Relaxed structures from a DFT study of B on N's site in TiN (Fm-3m)

They can include metastable forms and reference structures, such as a clean host or a free molecule. Learned potentials proposed many of the starting structures, and made any amorphous part.

A periodic cell (BN63Ti64), relaxed in PBEsol:
128
Lattice="0 8.4076 8.4076 8.4076 0 8.4076 8.4076 8.4076 0" pbc="T T T"
Ti 6.305 6.305 0.009
B 2.101 2.101 2.101
N 4.211 4.21 2.101
N 6.305 6.305 2.101
N 8.4 8.399 2.101
N 4.21 2.101 4.21
N 2.102 4.21 4.209
Ti 4.217 4.216 4.216
N 6.305 4.203 4.202
Ti 8.395 4.214 4.215
N 4.203 6.305 4.202
Ti 6.305 6.305 4.193
N 8.407 6.305 4.202
Ti 4.215 8.395 4.215
N 6.305 8.407 4.202
Ti 8.394 8.393 4.217
N 10.509 8.399 4.21
N 8.4 10.508 4.21
Ti 10.51 10.509 4.219
Ti 6.306 0.008 6.304
N 6.305 2.101 6.304
N 4.203 4.203 6.305
Ti 6.306 4.193 6.304
N 8.407 4.203 6.304
Ti 0.009 6.305 6.305
N 2.101 6.305 6.304
Ti 4.194 6.305 6.305
N 6.305 6.305 6.304
Ti 8.417 6.305 6.305
N 10.509 6.305 6.304
Ti 12.602 6.305 6.305
N 4.203 8.407 6.304
Ti 6.306 8.416 6.304
N 8.407 8.407 6.305
Ti 10.508 8.415 6.308
N 12.611 8.407 6.305
N 6.305 10.509 6.304
Ti 8.416 10.508 6.309
N 10.509 10.509 6.322
Ti 12.603 10.508 6.309
Ti 6.306 12.601 6.304
N 8.407 12.61 6.305
Ti 10.509 12.602 6.308
N 8.4 2.101 8.399
Ti 4.215 4.214 8.394
N 6.305 4.203 8.406
Ti 8.394 4.216 8.392
N 10.509 4.21 8.399
N 4.203 6.305 8.406
Ti 6.305 6.305 8.416
N 8.407 6.305 8.406
Ti 10.51 6.309 8.415
N 12.611 6.305 8.406
N 2.102 8.4 8.399
Ti 4.217 8.393 8.392
N 6.305 8.407 8.406
Ti 8.395 8.395 8.394
N 10.509 8.409 8.408
Ti 12.623 8.395 8.394
N 14.713 8.407 8.406
N 4.21 10.509 8.399
Ti 6.309 10.509 8.415
N 8.409 10.508 8.408
Ti 10.51 10.509 8.427
N 12.609 10.508 8.408
Ti 14.708 10.509 8.415
N 6.305 12.61 8.406
Ti 8.395 12.622 8.394
N 10.509 12.608 8.408
N 8.407 14.712 8.406
Ti 10.51 14.708 8.415
N 8.4 4.21 10.508
Ti 10.509 4.219 10.509
N 6.305 6.305 10.508
Ti 8.415 6.309 10.508
N 10.509 6.322 10.508
Ti 12.603 6.309 10.508
N 4.211 8.399 10.508
Ti 6.31 8.415 10.509
N 8.409 8.409 10.508
Ti 10.508 8.427 10.509
N 12.609 8.409 10.508
Ti 14.709 8.415 10.509
Ti 4.22 10.508 10.508
N 6.323 10.509 10.508
Ti 8.427 10.509 10.508
N 10.509 10.509 10.508
Ti 12.591 10.508 10.508
N 14.696 10.509 10.508
Ti 16.799 10.508 10.508
Ti 6.31 12.602 10.509
N 8.409 12.608 10.508
Ti 10.508 12.59 10.509
N 12.609 12.608 10.508
Ti 14.709 12.602 10.509
Ti 8.416 14.708 10.508
N 10.509 14.695 10.508
Ti 12.603 14.708 10.508
Ti 10.509 16.798 10.509
Ti 6.305 6.305 12.6
N 8.407 6.305 12.61
Ti 10.51 6.309 12.601
N 6.305 8.407 12.61
Ti 8.395 8.395 12.622
N 10.509 8.409 12.608
Ti 6.309 10.509 12.601
N 8.409 10.508 12.608
Ti 10.51 10.508 12.59
N 12.609 10.509 12.608
Ti 14.708 10.509 12.601
N 10.509 12.608 12.608
Ti 12.623 12.622 12.623
N 14.713 12.61 12.61
Ti 16.801 12.624 12.624
Ti 10.51 14.708 12.601
N 12.611 14.712 12.61
Ti 12.625 16.801 12.624
N 8.407 8.407 14.712
Ti 10.508 8.415 14.707
Ti 8.416 10.509 14.708
N 10.509 10.508 14.695
Ti 12.603 10.509 14.708
Ti 10.508 12.602 14.707
N 12.611 12.61 14.712
N 14.713 14.712 14.712
Ti 10.51 10.509 16.798
Ti 12.624 12.624 16.8
Ti 16.801 16.801 16.8
